Relaxed structures from a DFT study of atomic H adsorbed on Mo(110) precovered with 14.3 Si per nm²

They can include metastable forms and reference structures, such as a clean host or a free molecule. Learned potentials proposed many of the starting structures, and made any amorphous part.

A slab (Mo100Si30), relaxed in rev-vdW-DF2 with the first 50 atoms held:
130
Lattice="13.6343 0 0 -4.5448 12.8545 0 0 0 22.5" pbc="T T F"
Mo 0 0 6
Mo 2.727 0 6
Mo 5.454 0 6
Mo 8.181 0 6
Mo 10.907 0 6
Mo -0.909 2.571 6
Mo 1.818 2.571 6
Mo 4.545 2.571 6
Mo 7.272 2.571 6
Mo 9.998 2.571 6
Mo -1.818 5.142 6
Mo 0.909 5.142 6
Mo 3.636 5.142 6
Mo 6.363 5.142 6
Mo 9.089 5.142 6
Mo -2.727 7.713 6
Mo 0 7.713 6
Mo 2.727 7.713 6
Mo 5.454 7.713 6
Mo 8.181 7.713 6
Mo -3.636 10.284 6
Mo -0.909 10.284 6
Mo 1.818 10.284 6
Mo 4.545 10.284 6
Mo 7.272 10.284 6
Mo 0.909 1.286 8.226
Mo 3.636 1.286 8.226
Mo 6.363 1.286 8.226
Mo 9.089 1.286 8.226
Mo 11.816 1.286 8.226
Mo 0 3.856 8.226
Mo 2.727 3.856 8.226
Mo 5.454 3.856 8.226
Mo 8.181 3.856 8.226
Mo 10.907 3.856 8.226
Mo -0.909 6.427 8.226
Mo 1.818 6.427 8.226
Mo 4.545 6.427 8.226
Mo 7.272 6.427 8.226
Mo 9.999 6.427 8.226
Mo -1.818 8.998 8.226
Mo 0.909 8.998 8.226
Mo 3.636 8.998 8.226
Mo 6.363 8.998 8.226
Mo 9.089 8.998 8.226
Mo -2.727 11.569 8.226
Mo 0 11.569 8.226
Mo 2.727 11.569 8.226
Mo 5.454 11.569 8.226
Mo 8.181 11.569 8.226
Mo -0.006 0.016 10.442
Mo 2.724 0.001 10.416
Mo 4.539 2.588 10.442
Mo 7.27 2.572 10.416
Mo 9.992 2.562 10.442
Mo 0.903 5.133 10.442
Mo 11.814 5.143 10.416
Mo 9.083 5.158 10.443
Mo -0.006 7.729 10.443
Mo 2.725 7.714 10.416
Mo 5.448 7.704 10.443
Mo 4.539 10.3 10.442
Mo 7.269 10.285 10.416
Mo 9.992 10.274 10.442
Mo 0.902 12.846 10.442
Mo 10.909 0.024 10.458
Mo 1.819 2.595 10.459
Mo 12.719 2.556 10.455
Mo 3.63 5.127 10.456
Mo 6.364 5.166 10.459
Mo -2.725 7.737 10.459
Mo 8.174 7.698 10.457
Mo -0.915 10.269 10.456
Mo 1.819 10.308 10.459
Mo 3.63 12.84 10.456
Mo 0.913 1.26 12.632
Mo 3.616 1.308 12.613
Mo 6.355 1.286 12.633
Mo 5.46 3.831 12.631
Mo 8.162 3.878 12.615
Mo 10.901 3.857 12.633
Mo -0.927 6.449 12.615
Mo 1.811 6.428 12.633
Mo 10.005 6.402 12.631
Mo 0.915 8.973 12.632
Mo 3.616 9.021 12.614
Mo 6.356 8.999 12.633
Mo 5.459 11.544 12.632
Mo -2.734 11.569 12.633
Mo 8.161 11.592 12.614
Mo 9.042 1.313 12.65
Mo -0.047 3.884 12.65
Mo 4.497 6.455 12.651
Mo 9.042 9.026 12.651
Mo -0.048 11.598 12.651
Mo 11.797 1.313 12.781
Mo 2.708 3.885 12.786
Mo 7.253 6.456 12.787
Mo -1.837 9.027 12.783
Mo 2.707 11.598 12.783
Si -0.16 2.246 14.716
Si 5.008 2.203 14.729
Si 7.622 2.303 14.724
Si 10.169 2.392 14.713
Si 4.392 4.818 14.717
Si 9.558 4.773 14.731
Si -1.468 4.876 14.724
Si 1.077 4.963 14.714
Si 0.469 7.343 14.732
Si 8.938 7.39 14.716
Si 3.075 7.451 14.722
Si 5.621 7.533 14.715
Si 5.013 9.913 14.733
Si -0.157 9.959 14.716
Si 7.62 10.022 14.723
Si -3.466 10.103 14.715
Si -4.075 12.483 14.733
Si 4.388 12.529 14.716
Si -1.466 12.59 14.723
Si 1.079 12.677 14.715
Si 2.365 2.07 14.765
Si 6.913 4.638 14.767
Si -2.174 7.213 14.766
Si 2.368 9.788 14.765
Si 6.914 12.359 14.765
Si 11.802 1.385 16.199
Si 2.716 3.952 16.191
Si 7.262 6.524 16.189
Si -1.83 9.095 16.197
Si 2.714 11.668 16.198

A slab (Mo100Si30), relaxed in rev-vdW-DF2 with the first 50 atoms held:
130
Lattice="13.6343 0 0 -4.5448 12.8545 0 0 0 22.5" pbc="T T F"
Mo 0 0 6
Mo 2.727 0 6
Mo 5.454 0 6
Mo 8.181 0 6
Mo 10.907 0 6
Mo -0.909 2.571 6
Mo 1.818 2.571 6
Mo 4.545 2.571 6
Mo 7.272 2.571 6
Mo 9.998 2.571 6
Mo -1.818 5.142 6
Mo 0.909 5.142 6
Mo 3.636 5.142 6
Mo 6.363 5.142 6
Mo 9.089 5.142 6
Mo -2.727 7.713 6
Mo 0 7.713 6
Mo 2.727 7.713 6
Mo 5.454 7.713 6
Mo 8.181 7.713 6
Mo -3.636 10.284 6
Mo -0.909 10.284 6
Mo 1.818 10.284 6
Mo 4.545 10.284 6
Mo 7.272 10.284 6
Mo 0.909 1.286 8.226
Mo 3.636 1.286 8.226
Mo 6.363 1.286 8.226
Mo 9.089 1.286 8.226
Mo 11.816 1.286 8.226
Mo 0 3.856 8.226
Mo 2.727 3.856 8.226
Mo 5.454 3.856 8.226
Mo 8.181 3.856 8.226
Mo 10.907 3.856 8.226
Mo -0.909 6.427 8.226
Mo 1.818 6.427 8.226
Mo 4.545 6.427 8.226
Mo 7.272 6.427 8.226
Mo 9.999 6.427 8.226
Mo -1.818 8.998 8.226
Mo 0.909 8.998 8.226
Mo 3.636 8.998 8.226
Mo 6.363 8.998 8.226
Mo 9.089 8.998 8.226
Mo -2.727 11.569 8.226
Mo 0 11.569 8.226
Mo 2.727 11.569 8.226
Mo 5.454 11.569 8.226
Mo 8.181 11.569 8.226
Mo 0.005 0.009 10.424
Mo 2.738 0.01 10.442
Mo 10.916 0.012 10.446
Mo 1.827 2.567 10.432
Mo 4.533 2.556 10.44
Mo 7.275 2.579 10.402
Mo 9.993 2.574 10.423
Mo 12.721 2.568 10.416
Mo 0.887 5.155 10.434
Mo 6.332 5.159 10.439
Mo 8.185 7.717 10.449
Mo -3.636 10.293 10.439
Mo 1.838 10.272 10.442
Mo 7.261 10.278 10.418
Mo 0.911 12.847 10.434
Mo 3.653 12.849 10.446
Mo 3.619 5.136 10.46
Mo 9.077 5.16 10.452
Mo 11.795 5.163 10.45
Mo -2.713 7.713 10.487
Mo -0.005 7.711 10.479
Mo 2.739 7.7 10.465
Mo 5.438 7.707 10.47
Mo -0.909 10.275 10.451
Mo 4.55 10.279 10.456
Mo 0.925 1.298 12.648
Mo 6.389 1.287 12.566
Mo -0.032 3.845 12.6
Mo 5.414 3.775 12.623
Mo 2.686 3.856 12.627
Mo 8.119 3.865 12.611
Mo 10.873 3.851 12.597
Mo 7.264 6.439 12.636
Mo 0.023 11.546 12.608
Mo -2.721 11.593 12.629
Mo 8.141 11.601 12.616
Mo 11.838 1.325 12.659
Mo 9.11 1.352 12.676
Mo -0.882 6.396 12.745
Mo 1.836 6.399 12.678
Mo -1.824 9.034 12.704
Mo 0.921 8.978 12.67
Mo 3.633 9.034 12.678
Mo 6.389 9.001 12.703
Mo 9.09 9.081 12.652
Mo 2.73 11.593 12.676
Mo 5.444 11.562 12.655
Mo 3.615 1.26 12.768
Mo 4.541 6.419 12.778
Mo 9.968 6.453 12.752
Si 6.183 5.13 14.59
Si 8.374 7.694 14.643
Si 1.163 12.836 14.614
Si 0.777 4.956 14.749
Si 8.879 5.136 14.723
Si -2.293 7.447 14.737
Si -3.374 10.288 14.73
Si 6.654 12.626 14.677
Si -4.371 12.664 14.659
Si 4.08 12.677 14.66
Si 0.075 2.515 14.813
Si 6.155 2.49 14.847
Si 10.92 2.532 14.829
Si 3.861 2.941 14.85
Si 11.525 5.041 14.776
Si 0.434 7.369 14.806
Si 2.966 7.618 14.81
Si 5.642 7.624 14.78
Si -0.221 9.864 14.787
Si 2.324 10.024 14.757
Si 5.046 10.04 14.783
Si 7.71 10.178 14.801
Si -1.249 12.161 14.755
Si 8.556 2.645 14.894
Si 3.228 5.201 14.854
Si 2.168 1.351 15.084
Si 12.251 1.26 16.39
Si 7.287 6.366 16.414
Si -1.915 9.156 16.37
Si 2.586 11.831 16.362

A slab (Mo100Si30), relaxed in rev-vdW-DF2 with the first 50 atoms held:
130
Lattice="13.6343 0 0 -4.5448 12.8545 0 0 0 22.5" pbc="T T F"
Mo 0 0 6
Mo 2.727 0 6
Mo 5.454 0 6
Mo 8.181 0 6
Mo 10.907 0 6
Mo -0.909 2.571 6
Mo 1.818 2.571 6
Mo 4.545 2.571 6
Mo 7.272 2.571 6
Mo 9.998 2.571 6
Mo -1.818 5.142 6
Mo 0.909 5.142 6
Mo 3.636 5.142 6
Mo 6.363 5.142 6
Mo 9.089 5.142 6
Mo -2.727 7.713 6
Mo 0 7.713 6
Mo 2.727 7.713 6
Mo 5.454 7.713 6
Mo 8.181 7.713 6
Mo -3.636 10.284 6
Mo -0.909 10.284 6
Mo 1.818 10.284 6
Mo 4.545 10.284 6
Mo 7.272 10.284 6
Mo 0.909 1.286 8.226
Mo 3.636 1.286 8.226
Mo 6.363 1.286 8.226
Mo 9.089 1.286 8.226
Mo 11.816 1.286 8.226
Mo 0 3.856 8.226
Mo 2.727 3.856 8.226
Mo 5.454 3.856 8.226
Mo 8.181 3.856 8.226
Mo 10.907 3.856 8.226
Mo -0.909 6.427 8.226
Mo 1.818 6.427 8.226
Mo 4.545 6.427 8.226
Mo 7.272 6.427 8.226
Mo 9.999 6.427 8.226
Mo -1.818 8.998 8.226
Mo 0.909 8.998 8.226
Mo 3.636 8.998 8.226
Mo 6.363 8.998 8.226
Mo 9.089 8.998 8.226
Mo -2.727 11.569 8.226
Mo 0 11.569 8.226
Mo 2.727 11.569 8.226
Mo 5.454 11.569 8.226
Mo 8.181 11.569 8.226
Mo 5.449 0.001 10.436
Mo 7.273 2.57 10.414
Mo 9.996 2.556 10.444
Mo 9.083 5.149 10.436
Mo 11.809 5.146 10.417
Mo -0.001 7.723 10.419
Mo 2.72 7.712 10.418
Mo 5.442 7.702 10.436
Mo 10.893 7.724 10.43
Mo -0.91 10.289 10.435
Mo 1.818 10.306 10.445
Mo 4.542 10.302 10.434
Mo 7.267 10.28 10.418
Mo -1.829 12.844 10.447
Mo -0.005 0.011 10.45
Mo 10.914 0.011 10.47
Mo 1.825 2.599 10.455
Mo 4.53 2.587 10.461
Mo 12.72 2.554 10.453
Mo 0.915 5.131 10.454
Mo 3.624 5.13 10.469
Mo 6.363 5.171 10.464
Mo 8.18 7.7 10.468
Mo 9.989 10.289 10.457
Mo 3.634 12.846 10.455
Mo 0.917 1.296 12.608
Mo 3.621 1.306 12.613
Mo 5.471 3.831 12.623
Mo -0.061 3.883 12.64
Mo 8.169 3.871 12.611
Mo 10.904 3.859 12.626
Mo 10.007 6.414 12.648
Mo -0.933 6.456 12.61
Mo -1.804 8.993 12.637
Mo 3.619 9.032 12.599
Mo 6.337 8.973 12.619
Mo -0.017 11.589 12.644
Mo 8.169 11.574 12.637
Mo 6.365 1.293 12.651
Mo 9.056 1.303 12.663
Mo 1.776 6.462 12.653
Mo 4.484 6.453 12.659
Mo 0.905 8.996 12.651
Mo 9.059 9.031 12.687
Mo 5.451 11.531 12.656
Mo -2.71 11.565 12.708
Mo 2.702 11.59 12.704
Mo 11.795 1.311 12.786
Mo 7.245 6.451 12.761
Mo 2.698 3.905 12.906
Si -4.309 12.663 14.607
Si 5.04 2.236 14.729
Si -0.128 2.342 14.728
Si 7.7 2.277 14.741
Si 10.238 2.399 14.713
Si 9.582 4.782 14.731
Si -1.501 4.925 14.707
Si 4.461 4.855 14.726
Si 0.998 5.038 14.724
Si 8.95 7.413 14.745
Si 3.021 7.526 14.713
Si 5.614 7.48 14.733
Si -3.07 9.725 14.733
Si -0.394 9.925 14.723
Si 2.331 9.874 14.714
Si 7.563 10.017 14.685
Si 4.242 12.473 14.715
Si 1.175 12.684 14.729
Si 2.383 2.004 14.779
Si 6.962 4.619 14.772
Si -2.164 7.342 14.778
Si 0.393 7.439 14.784
Si 5.005 9.844 14.75
Si 6.777 12.35 14.764
Si -1.264 12.541 14.765
Si 2.707 3.973 16.054
Si 11.881 1.342 16.191
Si 7.276 6.508 16.206
Si -2.898 11.58 16.26
Si 2.663 11.628 16.345

A slab (Mo100Si30), relaxed in rev-vdW-DF2 with the first 50 atoms held:
130
Lattice="13.6343 0 0 -4.5448 12.8545 0 0 0 22.5" pbc="T T F"
Mo 0 0 6
Mo 2.727 0 6
Mo 5.454 0 6
Mo 8.181 0 6
Mo 10.907 0 6
Mo -0.909 2.571 6
Mo 1.818 2.571 6
Mo 4.545 2.571 6
Mo 7.272 2.571 6
Mo 9.998 2.571 6
Mo -1.818 5.142 6
Mo 0.909 5.142 6
Mo 3.636 5.142 6
Mo 6.363 5.142 6
Mo 9.089 5.142 6
Mo -2.727 7.713 6
Mo 0 7.713 6
Mo 2.727 7.713 6
Mo 5.454 7.713 6
Mo 8.181 7.713 6
Mo -3.636 10.284 6
Mo -0.909 10.284 6
Mo 1.818 10.284 6
Mo 4.545 10.284 6
Mo 7.272 10.284 6
Mo 0.909 1.286 8.226
Mo 3.636 1.286 8.226
Mo 6.363 1.286 8.226
Mo 9.089 1.286 8.226
Mo 11.816 1.286 8.226
Mo 0 3.856 8.226
Mo 2.727 3.856 8.226
Mo 5.454 3.856 8.226
Mo 8.181 3.856 8.226
Mo 10.907 3.856 8.226
Mo -0.909 6.427 8.226
Mo 1.818 6.427 8.226
Mo 4.545 6.427 8.226
Mo 7.272 6.427 8.226
Mo 9.999 6.427 8.226
Mo -1.818 8.998 8.226
Mo 0.909 8.998 8.226
Mo 3.636 8.998 8.226
Mo 6.363 8.998 8.226
Mo 9.089 8.998 8.226
Mo -2.727 11.569 8.226
Mo 0 11.569 8.226
Mo 2.727 11.569 8.226
Mo 5.454 11.569 8.226
Mo 8.181 11.569 8.226
Mo 0.005 0.004 10.438
Mo 5.44 0 10.441
Mo 8.184 0 10.431
Mo 10.912 0.013 10.444
Mo 1.813 2.568 10.42
Mo 4.546 2.579 10.448
Mo 7.255 2.571 10.426
Mo 9.989 2.578 10.422
Mo 12.718 2.572 10.437
Mo 0.885 5.142 10.425
Mo 3.637 5.14 10.425
Mo 11.811 5.147 10.415
Mo -0.009 7.72 10.442
Mo 2.721 7.716 10.425
Mo 1.815 10.293 10.435
Mo 4.551 10.29 10.438
Mo 7.276 10.291 10.442
Mo -1.812 12.853 10.432
Mo 6.363 5.149 10.484
Mo 9.074 5.162 10.451
Mo -2.73 7.748 10.469
Mo 5.46 7.705 10.466
Mo 8.161 7.7 10.475
Mo -3.63 10.28 10.469
Mo -0.903 10.272 10.469
Mo 0.887 1.27 12.62
Mo 6.4 1.274 12.649
Mo 9.087 1.309 12.628
Mo 2.66 3.87 12.588
Mo 8.161 3.853 12.596
Mo 10.908 3.873 12.639
Mo -0.927 6.428 12.613
Mo 1.824 6.413 12.647
Mo 9.992 6.413 12.613
Mo 0.915 8.973 12.631
Mo 3.616 8.999 12.648
Mo 2.735 11.56 12.643
Mo 8.198 11.633 12.644
Mo 3.611 1.321 12.654
Mo 11.798 1.314 12.663
Mo 5.405 3.844 12.725
Mo -0.03 3.869 12.663
Mo 4.497 6.421 12.654
Mo 6.335 9.039 12.667
Mo 9.02 9.031 12.69
Mo -2.709 11.579 12.665
Mo -0.016 11.586 12.673
Mo 5.448 11.585 12.682
Mo -1.852 9.013 12.786
Mo 7.231 6.452 12.903
Si 5.074 2.02 14.726
Si -0.306 2.055 14.735
Si 2.218 2.361 14.652
Si 10.295 2.424 14.687
Si -1.411 4.797 14.736
Si 3.944 4.803 14.656
Si 9.441 4.826 14.664
Si 1.149 4.933 14.72
Si 0.467 7.385 14.707
Si 5.539 7.63 14.7
Si -0.17 10.023 14.71
Si -3.51 10.06 14.743
Si 7.513 10.178 14.727
Si 4.151 12.535 14.749
Si 6.918 12.554 14.726
Si 7.784 2.157 14.768
Si 6.896 4.453 14.764
Si -2.159 7.128 14.778
Si 3.088 7.396 14.768
Si 8.996 7.408 14.752
Si 2.357 9.859 14.78
Si 4.935 10.027 14.815
Si 1.589 12.353 14.774
Si -3.785 12.488 14.849
Si -1.271 12.704 14.769
Si 7.211 6.453 15.994
Si -1.802 9.05 16.149
Si 11.707 1.419 16.419
Si 2.572 3.949 16.466
Si 4.857 0.459 16.588

A slab (Mo100Si30), relaxed in rev-vdW-DF2 with the first 50 atoms held:
130
Lattice="13.6343 0 0 -4.5448 12.8545 0 0 0 22.5" pbc="T T F"
Mo 0 0 6
Mo 2.727 0 6
Mo 5.454 0 6
Mo 8.181 0 6
Mo 10.907 0 6
Mo -0.909 2.571 6
Mo 1.818 2.571 6
Mo 4.545 2.571 6
Mo 7.272 2.571 6
Mo 9.998 2.571 6
Mo -1.818 5.142 6
Mo 0.909 5.142 6
Mo 3.636 5.142 6
Mo 6.363 5.142 6
Mo 9.089 5.142 6
Mo -2.727 7.713 6
Mo 0 7.713 6
Mo 2.727 7.713 6
Mo 5.454 7.713 6
Mo 8.181 7.713 6
Mo -3.636 10.284 6
Mo -0.909 10.284 6
Mo 1.818 10.284 6
Mo 4.545 10.284 6
Mo 7.272 10.284 6
Mo 0.909 1.286 8.226
Mo 3.636 1.286 8.226
Mo 6.363 1.286 8.226
Mo 9.089 1.286 8.226
Mo 11.816 1.286 8.226
Mo 0 3.856 8.226
Mo 2.727 3.856 8.226
Mo 5.454 3.856 8.226
Mo 8.181 3.856 8.226
Mo 10.907 3.856 8.226
Mo -0.909 6.427 8.226
Mo 1.818 6.427 8.226
Mo 4.545 6.427 8.226
Mo 7.272 6.427 8.226
Mo 9.999 6.427 8.226
Mo -1.818 8.998 8.226
Mo 0.909 8.998 8.226
Mo 3.636 8.998 8.226
Mo 6.363 8.998 8.226
Mo 9.089 8.998 8.226
Mo -2.727 11.569 8.226
Mo 0 11.569 8.226
Mo 2.727 11.569 8.226
Mo 5.454 11.569 8.226
Mo 8.181 11.569 8.226
Mo 0.016 0.006 10.434
Mo 2.736 0.003 10.418
Mo 8.179 0.006 10.42
Mo -0.909 2.581 10.439
Mo 1.815 2.587 10.447
Mo 4.544 2.567 10.431
Mo 7.274 2.577 10.426
Mo 10.004 2.585 10.442
Mo 3.64 5.129 10.435
Mo 6.361 5.152 10.413
Mo 8.161 7.728 10.449
Mo 1.819 10.281 10.446
Mo 0.916 12.844 10.42
Mo 6.366 12.846 10.423
Mo 0.909 5.147 10.45
Mo 9.099 5.138 10.452
Mo 11.818 5.128 10.451
Mo -0.022 7.726 10.454
Mo 2.727 7.72 10.473
Mo 5.433 7.723 10.452
Mo 10.9 7.717 10.477
Mo -3.63 10.274 10.457
Mo -0.918 10.265 10.467
Mo 4.547 10.275 10.471
Mo 7.269 10.286 10.454
Mo 0.905 1.32 12.643
Mo 3.664 1.282 12.62
Mo 6.358 1.279 12.645
Mo 9.085 1.317 12.624
Mo 11.81 1.261 12.583
Mo 5.488 3.852 12.573
Mo 1.818 6.393 12.602
Mo 7.251 6.413 12.614
Mo 9.995 6.402 12.612
Mo -2.768 11.634 12.614
Mo -0.047 11.566 12.629
Mo 2.685 11.601 12.647
Mo 2.72 3.821 12.736
Mo 10.893 3.83 12.75
Mo 0.01 3.879 12.695
Mo 8.195 3.893 12.707
Mo -0.932 6.399 12.656
Mo 4.524 6.381 12.663
Mo 0.964 8.988 12.675
Mo 3.656 9.026 12.731
Mo 6.387 8.999 12.715
Mo 9.107 8.971 12.69
Mo 5.41 11.639 12.657
Mo 8.158 11.559 12.668
Mo -1.795 9.015 12.78
Si -3.481 10.328 14.603
Si 0.211 0 14.712
Si 7.532 2.269 14.738
Si -0.713 2.358 14.663
Si 5.052 2.518 14.703
Si 0.135 7.661 14.683
Si 2.621 7.688 14.709
Si 5.406 7.673 14.699
Si 5.141 10.213 14.718
Si -1.394 12.404 14.723
Si 1.16 12.708 14.745
Si 3.821 12.793 14.71
Si 10.592 1.721 14.829
Si 5.345 5.065 14.845
Si 3.014 5.359 14.842
Si 11.082 5.411 14.828
Si 8.12 7.649 14.789
Si 10.607 7.775 14.757
Si -0.197 10.091 14.756
Si 2.212 10.325 14.802
Si 6.871 12.337 14.804
Si 2.757 1.913 14.909
Si 7.681 5.343 14.946
Si 7.679 9.983 14.871
Si 1.28 3.711 15.024
Si -0.287 5.436 15.026
Si 9.436 3.768 15.121
Si -1.802 9.253 16.326
Si 3.716 9.127 16.384
Si -2.881 11.661 16.527

A slab (Mo100Si29), relaxed in rev-vdW-DF2 with the first 50 atoms held:
129
Lattice="13.6343 0 0 -4.5448 12.8545 0 0 0 22.5" pbc="T T F"
Mo 0 0 6
Mo 2.727 0 6
Mo 5.454 0 6
Mo 8.181 0 6
Mo 10.907 0 6
Mo -0.909 2.571 6
Mo 1.818 2.571 6
Mo 4.545 2.571 6
Mo 7.272 2.571 6
Mo 9.998 2.571 6
Mo -1.818 5.142 6
Mo 0.909 5.142 6
Mo 3.636 5.142 6
Mo 6.363 5.142 6
Mo 9.089 5.142 6
Mo -2.727 7.713 6
Mo 0 7.713 6
Mo 2.727 7.713 6
Mo 5.454 7.713 6
Mo 8.181 7.713 6
Mo -3.636 10.284 6
Mo -0.909 10.284 6
Mo 1.818 10.284 6
Mo 4.545 10.284 6
Mo 7.272 10.284 6
Mo 0.909 1.286 8.226
Mo 3.636 1.286 8.226
Mo 6.363 1.286 8.226
Mo 9.089 1.286 8.226
Mo 11.816 1.286 8.226
Mo 0 3.856 8.226
Mo 2.727 3.856 8.226
Mo 5.454 3.856 8.226
Mo 8.181 3.856 8.226
Mo 10.907 3.856 8.226
Mo -0.909 6.427 8.226
Mo 1.818 6.427 8.226
Mo 4.545 6.427 8.226
Mo 7.272 6.427 8.226
Mo 9.999 6.427 8.226
Mo -1.818 8.998 8.226
Mo 0.909 8.998 8.226
Mo 3.636 8.998 8.226
Mo 6.363 8.998 8.226
Mo 9.089 8.998 8.226
Mo -2.727 11.569 8.226
Mo 0 11.569 8.226
Mo 2.727 11.569 8.226
Mo 5.454 11.569 8.226
Mo 8.181 11.569 8.226
Mo 1.822 2.542 10.433
Mo -0.886 2.561 10.411
Mo 4.548 2.559 10.414
Mo 7.29 2.569 10.425
Mo 10.005 2.557 10.4
Mo 3.617 5.147 10.445
Mo 6.354 5.133 10.412
Mo -1.83 5.173 10.411
Mo 9.091 5.17 10.443
Mo 5.442 7.707 10.425
Mo 8.191 7.709 10.443
Mo -3.635 10.302 10.441
Mo -0.888 10.28 10.43
Mo 7.283 10.298 10.446
Mo 6.368 12.84 10.445
Mo 5.476 0.005 10.452
Mo 0.912 5.157 10.462
Mo 0.008 7.711 10.474
Mo 2.704 7.709 10.509
Mo 10.884 7.707 10.459
Mo 1.83 10.276 10.469
Mo 4.523 10.269 10.459
Mo -1.817 12.85 10.465
Mo -4.539 12.852 10.474
Mo 3.647 12.852 10.463
Mo 10.948 3.87 12.518
Mo 11.832 1.314 12.633
Mo 2.729 3.803 12.61
Mo 5.477 3.83 12.601
Mo 8.229 3.845 12.594
Mo 0.006 3.855 12.555
Mo -0.93 6.407 12.641
Mo 7.233 6.378 12.607
Mo -1.842 9.021 12.61
Mo 6.365 8.972 12.602
Mo 9.073 9.011 12.65
Mo 5.432 11.539 12.623
Mo 0.884 1.275 12.747
Mo 3.692 1.31 12.653
Mo 6.431 1.342 12.657
Mo 9.168 1.32 12.722
Mo 4.563 6.386 12.65
Mo 0.85 9.037 12.723
Mo 3.653 8.95 12.72
Mo 8.176 11.53 12.748
Mo -2.69 11.566 12.661
Mo -0.002 11.615 12.657
Mo 2.693 11.581 12.714
Mo 1.831 6.389 12.846
Mo 9.989 6.435 12.857
Si 7.864 7.824 14.638
Si 10.794 0.05 14.685
Si 11.436 5.128 14.699
Si 3.393 5.21 14.676
Si 8.309 5.26 14.719
Si -0.484 7.903 14.722
Si 5.329 7.854 14.674
Si -1.117 10.392 14.705
Si 6.625 10.462 14.736
Si 4.059 10.659 14.731
Si 2.992 0.05 14.782
Si 5.571 0.147 14.761
Si 8.143 0.169 14.811
Si 10.754 2.689 14.755
Si 1.038 2.995 14.784
Si 0.176 5.273 14.755
Si 5.857 5.322 14.765
Si 2.13 8.206 14.797
Si 10.577 8.336 14.757
Si 1.324 10.594 14.845
Si 8.309 2.627 14.926
Si 3.384 2.697 14.891
Si 5.84 2.704 14.914
Si -3.882 12.39 14.892
Si 12.927 1.421 15.032
Si 8.99 10.181 15.033
Si 9.891 6.422 16.069
Si 1.797 6.26 16.167
Si 3.884 8.919 16.341

A slab (Mo100Si29), relaxed in rev-vdW-DF2 with the first 50 atoms held:
129
Lattice="13.6343 0 0 -4.5448 12.8545 0 0 0 22.5" pbc="T T F"
Mo 0 0 6
Mo 2.727 0 6
Mo 5.454 0 6
Mo 8.181 0 6
Mo 10.907 0 6
Mo -0.909 2.571 6
Mo 1.818 2.571 6
Mo 4.545 2.571 6
Mo 7.272 2.571 6
Mo 9.998 2.571 6
Mo -1.818 5.142 6
Mo 0.909 5.142 6
Mo 3.636 5.142 6
Mo 6.363 5.142 6
Mo 9.089 5.142 6
Mo -2.727 7.713 6
Mo 0 7.713 6
Mo 2.727 7.713 6
Mo 5.454 7.713 6
Mo 8.181 7.713 6
Mo -3.636 10.284 6
Mo -0.909 10.284 6
Mo 1.818 10.284 6
Mo 4.545 10.284 6
Mo 7.272 10.284 6
Mo 0.909 1.286 8.226
Mo 3.636 1.286 8.226
Mo 6.363 1.286 8.226
Mo 9.089 1.286 8.226
Mo 11.816 1.286 8.226
Mo 0 3.856 8.226
Mo 2.727 3.856 8.226
Mo 5.454 3.856 8.226
Mo 8.181 3.856 8.226
Mo 10.907 3.856 8.226
Mo -0.909 6.427 8.226
Mo 1.818 6.427 8.226
Mo 4.545 6.427 8.226
Mo 7.272 6.427 8.226
Mo 9.999 6.427 8.226
Mo -1.818 8.998 8.226
Mo 0.909 8.998 8.226
Mo 3.636 8.998 8.226
Mo 6.363 8.998 8.226
Mo 9.089 8.998 8.226
Mo -2.727 11.569 8.226
Mo 0 11.569 8.226
Mo 2.727 11.569 8.226
Mo 5.454 11.569 8.226
Mo 8.181 11.569 8.226
Mo 5.447 0.007 10.445
Mo 8.183 0.014 10.418
Mo 10.912 0.014 10.424
Mo 13.632 0.001 10.438
Mo 1.832 2.579 10.449
Mo 7.271 2.568 10.418
Mo 10.009 2.575 10.448
Mo 12.717 2.567 10.434
Mo 0.909 5.139 10.414
Mo 9.086 5.148 10.43
Mo 11.799 5.132 10.439
Mo -0.009 7.709 10.42
Mo -0.924 10.29 10.435
Mo 1.815 10.283 10.415
Mo 4.544 10.284 10.41
Mo 2.736 0.003 10.472
Mo 4.521 2.558 10.47
Mo 3.647 5.155 10.472
Mo 6.339 5.153 10.457
Mo 2.736 7.701 10.45
Mo 5.436 7.7 10.457
Mo 8.187 7.748 10.461
Mo 10.887 7.717 10.452
Mo 7.271 10.275 10.456
Mo 9.993 10.284 10.481
Mo 0.936 1.313 12.626
Mo 6.376 1.273 12.63
Mo 9.079 1.31 12.646
Mo 5.483 3.839 12.62
Mo -0.044 3.851 12.602
Mo 8.17 3.871 12.647
Mo -0.908 6.425 12.633
Mo 1.771 6.428 12.635
Mo 7.258 6.446 12.577
Mo 9.979 6.434 12.643
Mo -1.806 8.988 12.629
Mo 0.898 8.994 12.624
Mo 3.612 9.025 12.628
Mo 0.019 11.549 12.621
Mo 2.74 11.555 12.623
Mo 5.423 11.628 12.61
Mo 8.127 11.569 12.646
Mo 11.863 1.276 12.686
Mo 2.694 3.912 12.675
Mo 10.875 3.877 12.669
Mo 6.278 9.025 12.663
Mo -2.773 11.602 12.703
Mo 3.624 1.292 12.818
Mo 9.054 9.028 12.848
Mo 4.519 6.434 12.969
Si 10.596 2.087 14.735
Si 7.803 2.267 14.742
Si 2.062 2.514 14.736
Si -1.316 4.798 14.696
Si 9.339 4.843 14.74
Si 1.143 4.929 14.699
Si 6.743 4.921 14.657
Si -2.216 7.347 14.711
Si 6.271 7.449 14.741
Si 2.823 7.636 14.677
Si -2.825 9.99 14.739
Si 7.349 10.119 14.747
Si 4.777 10.176 14.684
Si -1.242 12.185 14.735
Si 1.483 12.463 14.725
Si 4.07 12.598 14.742
Si -4.358 12.707 14.656
Si 5.341 2.172 14.811
Si -0.363 2.266 14.759
Si 4.2 4.419 14.761
Si 8.724 7.167 14.81
Si 0.372 7.395 14.779
Si -0.307 9.853 14.767
Si 2.232 10.023 14.768
Si 6.728 12.507 14.8
Si 4.501 6.447 15.963
Si 3.579 1.244 16.113
Si 9.081 9.12 16.111
Si 10.833 3.844 16.376
